Relaxed structures from a DFT study of CH3CHC(O)CHCCHC adsorbed on Ru(0001)

They can include metastable forms and reference structures, such as a clean host or a free molecule. Learned potentials proposed many of the starting structures, and made any amorphous part.

A slab (C7H6ORu64), relaxed in rev-vdW-DF2 with the first 32 atoms held:
78
Lattice="10.8425 0 0 -5.4212 9.3898 0 0 0 22.5" pbc="T T F"
Ru 0 1.565 6
Ru 2.711 1.565 6
Ru 5.421 1.565 6
Ru 8.132 1.565 6
Ru -1.355 3.912 6
Ru 1.355 3.912 6
Ru 4.066 3.912 6
Ru 6.777 3.912 6
Ru -2.711 6.26 6
Ru 0 6.26 6
Ru 2.711 6.26 6
Ru 5.421 6.26 6
Ru -4.066 8.607 6
Ru -1.355 8.607 6
Ru 1.355 8.607 6
Ru 4.066 8.607 6
Ru 1.355 0.783 8.138
Ru 4.066 0.783 8.138
Ru 6.777 0.783 8.138
Ru 9.487 0.783 8.138
Ru 0 3.13 8.138
Ru 2.711 3.13 8.138
Ru 5.421 3.13 8.138
Ru 8.132 3.13 8.138
Ru -1.355 5.477 8.138
Ru 1.355 5.477 8.138
Ru 4.066 5.477 8.138
Ru 6.777 5.477 8.138
Ru -2.711 7.825 8.138
Ru 0 7.825 8.138
Ru 2.711 7.825 8.138
Ru 5.421 7.825 8.138
Ru 8.155 1.564 10.249
Ru 4.051 3.919 10.239
Ru 5.409 1.546 10.253
Ru 0.005 1.558 10.272
Ru 2.724 1.55 10.303
Ru -1.345 3.91 10.264
Ru 1.363 3.92 10.277
Ru 6.798 3.934 10.255
Ru 2.725 6.244 10.287
Ru 5.417 6.25 10.29
Ru -2.696 6.268 10.272
Ru -0.006 6.254 10.281
Ru -4.059 8.602 10.273
Ru -1.357 8.604 10.259
Ru 1.356 8.592 10.256
Ru 4.074 8.608 10.262
Ru 1.377 0.773 12.343
Ru 6.769 0.753 12.304
Ru 0.029 3.148 12.332
Ru 5.466 3.147 12.294
Ru 8.128 3.154 12.346
Ru -1.353 5.485 12.328
Ru 1.313 5.506 12.338
Ru 6.812 5.53 12.326
Ru 0.001 7.795 12.322
Ru 2.721 7.775 12.321
Ru 5.411 7.798 12.34
Ru -2.698 7.853 12.345
Ru 9.469 0.756 12.399
Ru 2.614 3.076 12.4
Ru 4.063 5.529 12.444
Ru 4.069 0.791 12.46
C 4.011 3.85 13.595
C 5.207 1.73 14.011
C 6.438 1.006 14.407
C 7.776 1.613 14.433
O 7.92 2.926 14.372
C 4.928 3.089 14.412
C 8.993 0.797 14.571
H 6.331 0.04 14.912
H 3.337 9.152 14.866
H -0.473 2.42 15.051
H 5.54 3.572 15.184
H 0.193 0.786 15.3
C -0.717 1.397 15.383
H 9.849 1.455 16.453

A slab (C7H6ORu64), relaxed in rev-vdW-DF2 with the first 32 atoms held:
78
Lattice="10.8425 0 0 -5.4212 9.3898 0 0 0 22.5" pbc="T T F"
Ru 0 1.565 6
Ru 2.711 1.565 6
Ru 5.421 1.565 6
Ru 8.132 1.565 6
Ru -1.355 3.912 6
Ru 1.355 3.912 6
Ru 4.066 3.912 6
Ru 6.777 3.912 6
Ru -2.711 6.26 6
Ru 0 6.26 6
Ru 2.711 6.26 6
Ru 5.421 6.26 6
Ru -4.066 8.607 6
Ru -1.355 8.607 6
Ru 1.355 8.607 6
Ru 4.066 8.607 6
Ru 1.355 0.783 8.138
Ru 4.066 0.783 8.138
Ru 6.777 0.783 8.138
Ru 9.487 0.783 8.138
Ru 0 3.13 8.138
Ru 2.711 3.13 8.138
Ru 5.421 3.13 8.138
Ru 8.132 3.13 8.138
Ru -1.355 5.477 8.138
Ru 1.355 5.477 8.138
Ru 4.066 5.477 8.138
Ru 6.777 5.477 8.138
Ru -2.711 7.825 8.138
Ru 0 7.825 8.138
Ru 2.711 7.825 8.138
Ru 5.421 7.825 8.138
Ru 8.146 1.576 10.248
Ru 2.72 6.233 10.24
Ru 0.007 1.564 10.262
Ru 2.71 1.551 10.281
Ru 5.415 1.558 10.26
Ru -1.356 3.909 10.274
Ru 1.372 3.903 10.278
Ru 4.059 3.918 10.292
Ru 6.79 3.911 10.262
Ru -2.701 6.255 10.273
Ru 0 6.261 10.301
Ru 5.415 6.252 10.289
Ru -4.049 8.602 10.27
Ru -1.354 8.598 10.26
Ru 1.339 8.595 10.251
Ru 4.094 8.608 10.253
Ru 1.365 0.77 12.325
Ru 4.037 0.786 12.324
Ru 6.751 0.779 12.306
Ru 9.5 0.768 12.346
Ru 0.031 3.142 12.329
Ru 2.707 3.068 12.338
Ru 5.393 3.153 12.33
Ru -1.346 5.489 12.349
Ru 6.754 5.492 12.333
Ru -2.685 7.814 12.342
Ru 2.746 7.849 12.296
Ru 5.482 7.828 12.326
Ru 8.1 3.123 12.401
Ru 1.265 5.41 12.398
Ru 4.106 5.45 12.43
Ru 0.012 7.811 12.453
C 2.637 6.228 13.597
C 1.387 8.312 14.013
C 6.774 0.348 14.415
O 9.171 0.726 14.362
C 7.947 1.228 14.437
C 2.431 7.401 14.413
C 7.831 2.688 14.566
H 5.643 3.002 14.568
H 5.869 0.714 14.908
H 8.746 3.106 15.01
C 6.563 3.261 15.156
H 6.611 4.357 15.207
H 3.156 7.695 15.183
H 6.366 2.875 16.175

A slab (C7H6ORu64), relaxed in rev-vdW-DF2 with the first 32 atoms held:
78
Lattice="10.8425 0 0 -5.4212 9.3898 0 0 0 22.5" pbc="T T F"
Ru 0 1.565 6
Ru 2.711 1.565 6
Ru 5.421 1.565 6
Ru 8.132 1.565 6
Ru -1.355 3.912 6
Ru 1.355 3.912 6
Ru 4.066 3.912 6
Ru 6.777 3.912 6
Ru -2.711 6.26 6
Ru 0 6.26 6
Ru 2.711 6.26 6
Ru 5.421 6.26 6
Ru -4.066 8.607 6
Ru -1.355 8.607 6
Ru 1.355 8.607 6
Ru 4.066 8.607 6
Ru 1.355 0.783 8.138
Ru 4.066 0.783 8.138
Ru 6.777 0.783 8.138
Ru 9.487 0.783 8.138
Ru 0 3.13 8.138
Ru 2.711 3.13 8.138
Ru 5.421 3.13 8.138
Ru 8.132 3.13 8.138
Ru -1.355 5.477 8.138
Ru 1.355 5.477 8.138
Ru 4.066 5.477 8.138
Ru 6.777 5.477 8.138
Ru -2.711 7.825 8.138
Ru 0 7.825 8.138
Ru 2.711 7.825 8.138
Ru 5.421 7.825 8.138
Ru 5.422 1.558 10.234
Ru 5.424 6.267 10.243
Ru 0.005 1.566 10.275
Ru 2.727 1.552 10.283
Ru 8.137 1.578 10.284
Ru -1.352 3.91 10.255
Ru 1.357 3.91 10.273
Ru 4.067 3.923 10.281
Ru 6.778 3.897 10.279
Ru -2.693 6.269 10.26
Ru 0.003 6.251 10.27
Ru 2.721 6.27 10.269
Ru -4.07 8.601 10.27
Ru -1.347 8.622 10.279
Ru 1.348 8.599 10.254
Ru 4.083 8.598 10.271
Ru 1.341 0.751 12.336
Ru 9.546 0.775 12.329
Ru -0.017 3.125 12.327
Ru 2.661 3.155 12.322
Ru -1.339 5.486 12.322
Ru 1.36 5.491 12.334
Ru 6.846 5.486 12.344
Ru -0.02 7.776 12.32
Ru 2.676 7.827 12.307
Ru -2.674 7.855 12.324
Ru 6.838 0.713 12.378
Ru 4.104 0.803 12.389
Ru 8.13 3.084 12.427
Ru 5.314 3.163 12.443
Ru 3.952 5.442 12.392
Ru 5.427 7.891 12.435
C 5.361 6.25 13.586
C 6.361 4.085 13.966
O 4.996 1.902 14.128
C 6.345 1.707 14.366
C 7.147 2.957 14.44
C 6.195 5.428 14.434
C 6.812 0.4 14.628
H 0.596 9.064 14.841
H 8.929 0.803 14.958
H 3.032 8.495 15.19
C 8.122 0.146 15.329
H 7.87 3.062 15.261
H 6.755 5.826 15.29
H 8.021 0.324 16.416

A slab (C7H6ORu64), relaxed in rev-vdW-DF2 with the first 32 atoms held:
78
Lattice="10.8425 0 0 -5.4212 9.3898 0 0 0 22.5" pbc="T T F"
Ru 0 1.565 6
Ru 2.711 1.565 6
Ru 5.421 1.565 6
Ru 8.132 1.565 6
Ru -1.355 3.912 6
Ru 1.355 3.912 6
Ru 4.066 3.912 6
Ru 6.777 3.912 6
Ru -2.711 6.26 6
Ru 0 6.26 6
Ru 2.711 6.26 6
Ru 5.421 6.26 6
Ru -4.066 8.607 6
Ru -1.355 8.607 6
Ru 1.355 8.607 6
Ru 4.066 8.607 6
Ru 1.355 0.783 8.138
Ru 4.066 0.783 8.138
Ru 6.777 0.783 8.138
Ru 9.487 0.783 8.138
Ru 0 3.13 8.138
Ru 2.711 3.13 8.138
Ru 5.421 3.13 8.138
Ru 8.132 3.13 8.138
Ru -1.355 5.477 8.138
Ru 1.355 5.477 8.138
Ru 4.066 5.477 8.138
Ru 6.777 5.477 8.138
Ru -2.711 7.825 8.138
Ru 0 7.825 8.138
Ru 2.711 7.825 8.138
Ru 5.421 7.825 8.138
Ru 8.139 1.549 10.27
Ru 0.003 1.551 10.267
Ru 2.712 1.56 10.283
Ru 5.421 1.552 10.274
Ru -1.35 3.91 10.258
Ru 1.358 3.909 10.273
Ru 4.071 3.906 10.28
Ru 6.777 3.907 10.268
Ru 2.719 6.248 10.27
Ru -2.705 6.264 10.254
Ru 0.011 6.261 10.271
Ru 5.441 6.265 10.254
Ru -4.064 8.6 10.255
Ru -1.348 8.607 10.273
Ru 1.349 8.611 10.262
Ru 4.094 8.591 10.261
Ru 1.355 0.762 12.336
Ru 4.03 0.778 12.325
Ru 2.701 3.116 12.331
Ru 5.394 3.107 12.318
Ru 0.025 3.15 12.308
Ru 8.127 3.17 12.319
Ru -1.355 5.5 12.32
Ru 1.33 5.454 12.327
Ru -2.704 7.845 12.326
Ru -0.029 7.79 12.32
Ru 6.746 0.795 12.354
Ru 9.509 0.843 12.387
Ru 4.011 5.439 12.38
Ru 6.876 5.411 12.387
Ru 2.669 7.817 12.354
Ru 5.386 7.879 12.512
C 5.598 6.069 13.628
C 4.017 7.533 14.11
C 8.124 0.273 14.428
O 6.902 0.776 14.415
C 9.274 1.141 14.54
H 8.198 3.073 14.473
C 4.472 6.216 14.475
C 2.839 8.204 14.515
H 10.152 0.659 14.984
C 9.026 2.549 15.021
H -0.91 3.171 14.953
H 2.098 7.7 15.15
H 4.199 5.62 15.354
H 8.673 2.561 16.07

A slab (C7H6ORu64), relaxed in rev-vdW-DF2 with the first 32 atoms held:
78
Lattice="10.8425 0 0 -5.4212 9.3898 0 0 0 22.5" pbc="T T F"
Ru 0 1.565 6
Ru 2.711 1.565 6
Ru 5.421 1.565 6
Ru 8.132 1.565 6
Ru -1.355 3.912 6
Ru 1.355 3.912 6
Ru 4.066 3.912 6
Ru 6.777 3.912 6
Ru -2.711 6.26 6
Ru 0 6.26 6
Ru 2.711 6.26 6
Ru 5.421 6.26 6
Ru -4.066 8.607 6
Ru -1.355 8.607 6
Ru 1.355 8.607 6
Ru 4.066 8.607 6
Ru 1.355 0.783 8.138
Ru 4.066 0.783 8.138
Ru 6.777 0.783 8.138
Ru 9.487 0.783 8.138
Ru 0 3.13 8.138
Ru 2.711 3.13 8.138
Ru 5.421 3.13 8.138
Ru 8.132 3.13 8.138
Ru -1.355 5.477 8.138
Ru 1.355 5.477 8.138
Ru 4.066 5.477 8.138
Ru 6.777 5.477 8.138
Ru -2.711 7.825 8.138
Ru 0 7.825 8.138
Ru 2.711 7.825 8.138
Ru 5.421 7.825 8.138
Ru 0.008 6.246 10.242
Ru -1.357 8.61 10.25
Ru 2.732 1.545 10.286
Ru -0.005 1.554 10.263
Ru 5.425 1.564 10.255
Ru 8.137 1.558 10.274
Ru -1.338 3.909 10.271
Ru 1.356 3.916 10.272
Ru 4.072 3.906 10.277
Ru 6.779 3.904 10.273
Ru -2.703 6.261 10.291
Ru 2.704 6.255 10.27
Ru 5.426 6.257 10.272
Ru -4.058 8.598 10.26
Ru 1.376 8.611 10.256
Ru 4.08 8.597 10.274
Ru 6.79 0.79 12.32
Ru 9.437 0.775 12.32
Ru 1.334 0.861 12.344
Ru -0.021 3.102 12.312
Ru 5.413 3.119 12.328
Ru 8.145 3.126 12.33
Ru 2.732 3.165 12.325
Ru 6.776 5.413 12.332
Ru 4.032 5.477 12.33
Ru 2.736 7.844 12.323
Ru 0.035 7.867 12.337
Ru 4.049 0.79 12.411
Ru -1.443 5.403 12.391
Ru 1.42 5.436 12.428
Ru 5.428 7.806 12.36
Ru -2.764 7.728 12.514
C -0.025 6.185 13.588
C -1.346 8.156 13.992
C -3.945 7.989 14.322
H 5.757 8.172 14.259
O 1.316 1.015 14.439
C -0.265 7.327 14.434
C -3.337 9.355 14.403
C 3.564 0.045 14.46
H 4.04 0.655 15.241
H 6.696 6.002 15.164
H 0.405 7.617 15.253
C -3.736 6.985 15.447
H -2.673 6.847 15.681
H 6.582 7.319 16.359
